Relaxed structures: Cmcm InI(010) on Fd-3m Ge(111)

3 cells of InI(010) on 5 of Ge(111), with [101] along [1-21]; the film is strained by +3.0% and −1.9% in the plane and +0.1% along its normal. The learned potential PET-MAD placed the film on the substrate, for up to three pairs of terminations. DFT then relaxed up to 6 Å on each side of the interface, with the rest of the substrate held and the rest of the film rigid, and the same atoms of each slab alone.

The interface (70 Ge, 5 H, 24 I and 24 In atoms), relaxed in r2SCAN+rVV10:
123
Lattice="0 6.9296 0 -10.002 -3.4648 0 0 0 61.44" pbc="T T F"
H -7.991 -2.309 6.977
H -9.992 1.156 6.977
H -5.991 1.156 6.977
H -1.99 1.156 6.977
H -3.99 4.621 6.977
Ge -7.993 -2.308 8.518
Ge -9.993 1.157 8.518
Ge -5.992 1.157 8.518
Ge -1.992 1.157 8.518
Ge -3.992 4.622 8.518
Ge -9.994 -1.153 9.297
Ge -5.993 -1.153 9.297
Ge -7.994 2.312 9.297
Ge -3.993 2.312 9.297
Ge -1.992 5.776 9.297
Ge -9.995 -1.154 11.742
Ge -5.994 -1.154 11.742
Ge -7.994 2.31 11.742
Ge -3.993 2.311 11.742
Ge -1.993 5.775 11.742
Ge -7.995 0 12.565
Ge -3.994 0 12.565
Ge -9.995 3.465 12.565
Ge -5.994 3.465 12.565
Ge -1.993 3.465 12.565
Ge -8.002 0 15.014
Ge -4.001 0 15.014
Ge 0 0 15.014
Ge -6.001 3.465 15.014
Ge -2 3.465 15.014
Ge -8.002 -2.31 15.83
Ge -6.001 1.155 15.83
Ge -2 1.155 15.83
Ge -4.001 4.62 15.83
Ge 0 4.62 15.83
Ge -8.002 -2.31 18.28
Ge -6.001 1.155 18.28
Ge -2 1.155 18.28
Ge -4.001 4.62 18.28
Ge 0 4.62 18.28
Ge -6.001 -1.155 19.097
Ge -8.002 2.31 19.097
Ge -4.001 2.31 19.097
Ge 0 2.31 19.097
Ge -2 5.775 19.097
Ge -6.001 -1.155 21.547
Ge -8.002 2.31 21.547
Ge -4.001 2.31 21.547
Ge 0 2.31 21.547
Ge -2 5.775 21.547
Ge -8.002 0 22.364
Ge -4.001 0 22.364
Ge 0 0 22.364
Ge -6.001 3.465 22.364
Ge -2 3.465 22.364
Ge -8.021 0.006 24.815
Ge -3.981 0.005 24.814
Ge -0.016 -0.002 24.841
Ge -6.004 3.479 24.794
Ge -1.978 3.451 24.839
Ge -6.002 1.163 25.548
Ge -8.004 -2.304 25.61
Ge -3.989 4.615 25.591
Ge -9.995 1.165 25.7
Ge -2.008 1.152 25.719
Ge -6.006 1.276 27.976
Ge -4.016 4.524 28.04
Ge -8.092 -2.334 28.061
Ge -9.94 1.107 28.203
Ge -2.033 1.218 28.227
Ge -6.019 -1.098 28.572
Ge -2.03 5.736 28.806
Ge -7.956 2.344 29.04
Ge -9.995 -1.173 29.117
Ge -4.085 2.313 29.115
I -5.728 -0.862 31.267
In -6.074 2.518 31.308
In -2.193 5.506 31.516
In -8.984 -2.196 31.623
I -9.47 1.116 32.397
I -2.292 1.386 32.369
I -3.061 4.773 34.297
I -6.139 1.197 34.892
I -9.341 -2.327 35.131
In -2.816 1.048 35.446
In -9.382 1.181 35.51
In -6.202 4.441 35.683
In -7.711 -0.561 38.033
In -4.377 2.904 38.033
In -1.043 6.369 38.033
I -4.377 -0.561 38.622
I -7.711 2.904 38.622
I -1.043 2.904 38.622
I -7.711 -0.561 41.243
I -4.377 2.904 41.243
I -1.043 6.369 41.243
In -4.377 -0.561 41.832
In -7.711 2.904 41.832
In -1.043 2.904 41.832
In -9.378 -2.294 44.352
In -6.044 1.171 44.352
In -2.71 4.636 44.352
I -9.378 1.171 44.941
I -2.71 1.171 44.941
I -6.044 4.636 44.941
I -9.378 -2.294 47.563
I -6.044 1.171 47.563
I -2.71 4.636 47.563
In -9.378 1.171 48.152
In -2.71 1.171 48.152
In -6.044 4.636 48.152
In -7.727 -0.571 50.665
In -4.393 2.894 50.665
In -1.059 6.359 50.665
I -4.384 -0.56 51.235
I -7.718 2.904 51.235
I -1.05 2.904 51.235
I -7.715 -0.556 53.876
I -4.381 2.908 53.876
I -1.047 6.373 53.876
In -4.381 -0.56 54.44
In -7.715 2.905 54.44
In -1.047 2.905 54.44

The strained slab of Cmcm InI(010) alone (24 I and 24 In atoms), relaxed in r2SCAN+rVV10:
48
Lattice="0 6.9296 0 -10.002 -3.4648 0 0 0 35.84" pbc="T T F"
In -9.402 -2.268 6.576
In -6.068 1.197 6.576
In -2.734 4.662 6.576
I -9.403 1.201 7.137
I -2.735 1.201 7.137
I -6.069 4.666 7.137
I -9.4 -2.262 9.776
I -6.066 1.203 9.776
I -2.732 4.668 9.776
In -9.399 1.203 10.346
In -2.731 1.203 10.346
In -6.065 4.667 10.346
In -7.732 -0.534 12.857
In -4.398 2.931 12.857
In -1.064 6.395 12.857
I -4.398 -0.534 13.446
I -7.732 2.931 13.446
I -1.064 2.931 13.446
I -7.732 -0.534 16.067
I -4.398 2.931 16.067
I -1.064 6.395 16.067
In -4.398 -0.534 16.656
In -7.732 2.931 16.656
In -1.064 2.931 16.656
In -9.399 -2.267 19.177
In -6.065 1.198 19.177
In -2.731 4.663 19.177
I -9.399 1.198 19.765
I -2.731 1.198 19.765
I -6.065 4.663 19.765
I -9.399 -2.267 22.387
I -6.065 1.198 22.387
I -2.731 4.663 22.387
In -9.399 1.198 22.976
In -2.731 1.198 22.976
In -6.065 4.663 22.976
In -7.748 -0.544 25.489
In -4.414 2.921 25.489
In -1.08 6.386 25.489
I -4.405 -0.534 26.059
I -7.739 2.931 26.059
I -1.071 2.931 26.059
I -7.736 -0.53 28.7
I -4.402 2.935 28.7
I -1.068 6.4 28.7
In -4.402 -0.533 29.265
In -7.736 2.932 29.265
In -1.068 2.932 29.265
